Relaxed structures: KSr2Nb3O9

In KSr2Nb3O9, one Sr atom in 4 was replaced by Ca or Ba. All runs used one cell of 30 atoms, in which the atoms and the lattice relaxed.

KSr2Nb3O9 (P-3m1), relaxed in r2SCAN (VASP):
{"group": "P-3m1", "cell": {"a": 5.692, "c": 6.964}, "sites": [["K", "1a", 0, 0, 0], ["Nb", "1b", 0, 0, 0.5], ["Nb", "2d", "1/3", "2/3", 0.1645], ["O", "3e", 0, 0.5, 0], ["O", "6i", 0.1691, 0.3381, 0.3385], ["Sr", "2d", "1/3", "2/3", 0.6696]]}

KSr2Nb3O9 (P-3m1), relaxed in PBEsol (VASP):
{"group": "P-3m1", "cell": {"a": 5.668, "c": 6.934}, "sites": [["K", "1a", 0, 0, 0], ["Nb", "1b", 0, 0, 0.5], ["Nb", "2d", "1/3", "2/3", 0.8353], ["O", "3e", 0, 0.5, 0], ["O", "6i", 0.1691, 0.3382, 0.6615], ["Sr", "2d", "1/3", "2/3", 0.3305]]}

Ca substituting for Sr in KSr2Nb3O9 (P-3m1), 1 in 4, relaxed in r2SCAN (VASP):
30
Lattice="5.6764 -0.0003 0 -2.8385 4.9161 0.0002 -0.0001 0.0004 13.8696" pbc="T T T"
O 1.358 2.354 0.017
O 4.196 2.56 0.015
O 0.117 4.915 0.014
K 2.837 4.914 0.005
Nb 2.837 1.637 1.146
O 1.586 0.579 2.345
O 4.38 1.081 2.343
O 2.549 3.25 2.345
Ca -0.002 3.275 2.345
Nb 2.837 4.914 3.443
O 0.194 1.667 4.548
O 1.294 4.25 4.549
Sr 2.837 1.638 4.627
O -1.494 3.911 4.551
Nb -0.001 3.276 5.773
O -1.374 2.381 6.916
O 1.461 2.532 6.914
O -0.088 4.912 6.916
K 2.837 4.914 6.922
Nb 2.837 1.637 8.064
Sr -0.001 3.275 9.225
O 4.18 0.732 9.278
O 1.381 0.927 9.276
O 2.949 3.253 9.275
Nb 2.837 4.914 10.404
O -0.12 1.66 11.53
O 1.457 3.979 11.528
O -1.339 4.186 11.527
Sr 2.838 1.636 11.576
Nb -0.001 3.276 12.747

Ca substituting for Sr in KSr2Nb3O9 (P-3m1), 1 in 4, relaxed in PBEsol (VASP):
30
Lattice="5.6515 -0.0001 0 -2.8258 4.8942 -0.0002 0 -0.0004 13.8074" pbc="T T T"
O 2.952 0.002 0.009
O 1.352 2.336 0.01
O 4.174 2.555 0.013
K 2.825 4.893 0.005
Nb 2.825 1.63 1.14
O 1.586 0.564 2.332
O 4.366 1.09 2.334
O 2.52 3.235 2.334
Ca -0.002 3.259 2.36
Nb 2.825 4.892 3.424
O 0.207 1.659 4.527
O -1.49 3.883 4.526
O 1.284 4.24 4.529
Sr 2.825 1.629 4.607
Nb -0.001 3.26 5.747
O 4.286 2.362 6.882
O 1.458 2.528 6.884
O -0.097 4.89 6.884
K 2.825 4.892 6.891
Nb 2.825 1.629 8.029
O 4.156 0.716 9.233
O 1.37 0.935 9.235
O 2.952 3.238 9.233
Sr -0.001 3.261 9.186
Nb 2.825 4.892 10.356
Sr 2.825 1.629 11.524
O -0.134 1.653 11.476
O 1.456 3.949 11.473
O -1.327 4.178 11.476
Nb -0.001 3.261 12.688

Ba substituting for Sr in KSr2Nb3O9 (P-3m1), 1 in 4, relaxed in r2SCAN (VASP):
30
Lattice="5.7072 0 0 -2.8536 4.9426 0 0 0 13.9666" pbc="T T T"
Nb 2.854 1.648 1.135
Ba 0 3.295 2.298
O 1.447 0.836 2.366
O 4.26 0.836 2.366
O 2.854 3.271 2.366
Nb 0 0 3.508
Sr 2.854 1.648 4.69
O 0 1.659 4.655
O -1.417 4.113 4.655
O 1.417 4.113 4.655
Nb 0 3.295 5.852
K 0 0 6.991
O 2.854 0 6.998
O -1.427 2.471 6.998
O 1.427 2.471 6.998
Nb 2.854 1.648 8.139
O 1.447 0.836 9.347
O 4.26 0.836 9.347
Sr 0 3.295 9.29
O 2.854 3.271 9.347
Nb 0 0 10.468
O 0 1.671 11.588
O -1.406 4.107 11.588
O 1.406 4.107 11.588
Sr 2.854 1.648 11.662
Nb 0 3.295 12.795
O 2.854 0.014 13.928
O 1.439 2.464 13.928
O 4.269 2.464 13.928
K 0 0 13.957

Ba substituting for Sr in KSr2Nb3O9 (P-3m1), 1 in 4, relaxed in PBEsol (VASP):
30
Lattice="5.6811 0 0 -2.8405 4.92 0 0 0 13.9021" pbc="T T T"
Nb 2.841 1.64 1.133
Ba 0 3.28 2.288
O 1.441 0.832 2.355
O 4.24 0.832 2.355
O 2.841 3.256 2.355
Nb 0 0 3.49
O 0 1.652 4.631
O -1.41 4.094 4.631
O 1.41 4.094 4.631
Sr 2.841 1.64 4.667
Nb 0 3.28 5.821
K 0 0 6.958
O 2.841 0 6.964
O -1.42 2.46 6.964
O 1.42 2.46 6.964
Nb 2.841 1.64 8.102
Sr 0 3.28 9.248
O 1.441 0.832 9.303
O 4.24 0.832 9.303
O 2.841 3.256 9.303
Nb 0 0 10.42
O 0 1.664 11.536
O -1.4 4.088 11.536
O 1.4 4.088 11.536
Sr 2.841 1.64 11.609
Nb 0 3.28 12.737
K 0 0 13.894
O 2.841 0.012 13.868
O 1.431 2.454 13.868
O 4.25 2.454 13.868
